Relaxed structures: Y4Ru3Rh

One point defect at a time was put into Y4Ru3Rh: Ru vacancy (site 1 of 3); Rh-on-Ru antisite (site 1 of 3); Rh vacancy. The perfect cell has 32 atoms. Its lattice was held, and the atoms relaxed.

Y4Ru3Rh (P4/mmm), relaxed in r2SCAN:
{"group": "P4/mmm", "cell": {"a": 4.802, "c": 6.795}, "sites": [["Rh", "1d", 0.5, 0.5, 0.5], ["Ru", "1a", 0, 0, 0], ["Ru", "1b", 0, 0, 0.5], ["Ru", "1c", 0.5, 0.5, 0], ["Y", "4i", 0, 0.5, 0.2481]]}

Y4Ru3Rh (P4/mmm), relaxed in PBEsol:
{"group": "P4/mmm", "cell": {"a": 4.75, "c": 6.725}, "sites": [["Rh", "1d", 0.5, 0.5, 0.5], ["Ru", "1a", 0, 0, 0], ["Ru", "1b", 0, 0, 0.5], ["Ru", "1c", 0.5, 0.5, 0], ["Y", "4i", 0, 0.5, 0.2482]]}

A neutral Ru vacancy (site 1 of 3) in Y4Ru3Rh (P4/mmm), 32-atom cell, relaxed in r2SCAN:
{"group": "I4/mmm", "cell": {"a": 9.604, "c": 13.59}, "sites": [["Rh", "8f", 0.25, 0.25, 0.25], ["Ru", "2b", 0, 0, 0.5], ["Ru", "4c", 0, 0.5, 0], ["Ru", "4d", 0, 0.5, 0.25], ["Ru", "4e", 0, 0, 0.2512], ["Ru", "8h", 0.249, 0.249, 0.5], ["Y", "16n", 0, 0.2499, 0.1239], ["Y", "16n", 0, 0.2501, 0.3759]]}

A neutral Ru vacancy (site 1 of 3) in Y4Ru3Rh (P4/mmm), 32-atom cell, relaxed in PBEsol:
{"group": "I4/mmm", "cell": {"a": 9.501, "c": 13.449}, "sites": [["Rh", "8f", 0.25, 0.25, 0.25], ["Ru", "2b", 0, 0, 0.5], ["Ru", "4c", 0, 0.5, 0], ["Ru", "4d", 0, 0.5, 0.25], ["Ru", "4e", 0, 0, 0.2514], ["Ru", "8h", 0.2487, 0.2487, 0.5], ["Y", "16n", 0, 0.2495, 0.1238], ["Y", "16n", 0, 0.2502, 0.3758]]}

A neutral Rh-on-Ru antisite (site 1 of 3) in Y4Ru3Rh (P4/mmm), 32-atom cell, relaxed in r2SCAN:
{"group": "I4/mmm", "cell": {"a": 9.604, "c": 13.59}, "sites": [["Rh", "2a", 0, 0, 0], ["Rh", "8f", 0.25, 0.25, 0.25], ["Ru", "2b", 0, 0, 0.5], ["Ru", "4c", 0, 0.5, 0], ["Ru", "4d", 0, 0.5, 0.25], ["Ru", "4e", 0, 0, 0.2497], ["Ru", "8h", 0.2497, 0.2497, 0], ["Y", "16n", 0, 0.2499, 0.376], ["Y", "16n", 0, 0.2513, 0.1247]]}

A neutral Rh-on-Ru antisite (site 1 of 3) in Y4Ru3Rh (P4/mmm), 32-atom cell, relaxed in PBEsol:
{"group": "I4/mmm", "cell": {"a": 9.501, "c": 13.449}, "sites": [["Rh", "2a", 0, 0, 0], ["Rh", "8f", 0.25, 0.25, 0.25], ["Ru", "2b", 0, 0, 0.5], ["Ru", "4c", 0, 0.5, 0], ["Ru", "4d", 0, 0.5, 0.25], ["Ru", "4e", 0, 0, 0.2496], ["Ru", "8h", 0.2496, 0.2496, 0], ["Y", "16n", 0, 0.2499, 0.3759], ["Y", "16n", 0, 0.2512, 0.1247]]}

A neutral Rh vacancy in Y4Ru3Rh (P4/mmm), 32-atom cell, relaxed in r2SCAN:
{"group": "I4/mmm", "cell": {"a": 9.604, "c": 13.59}, "sites": [["Rh", "2a", 0, 0, 0], ["Rh", "4c", 0, 0.5, 0], ["Ru", "4d", 0, 0.5, 0.25], ["Ru", "4e", 0, 0, 0.2487], ["Ru", "8f", 0.25, 0.25, 0.25], ["Ru", "8h", 0.2487, 0.2487, 0], ["Y", "16n", 0, 0.2486, 0.3746], ["Y", "16n", 0, 0.2504, 0.1261]]}

A neutral Rh vacancy in Y4Ru3Rh (P4/mmm), 32-atom cell, relaxed in PBEsol:
{"group": "I4/mmm", "cell": {"a": 9.501, "c": 13.449}, "sites": [["Rh", "2a", 0, 0, 0], ["Rh", "4c", 0, 0.5, 0], ["Ru", "4d", 0, 0.5, 0.25], ["Ru", "4e", 0, 0, 0.2484], ["Ru", "8f", 0.25, 0.25, 0.25], ["Ru", "8h", 0.2483, 0.2483, 0], ["Y", "16n", 0, 0.2484, 0.3748], ["Y", "16n", 0, 0.2504, 0.1261]]}
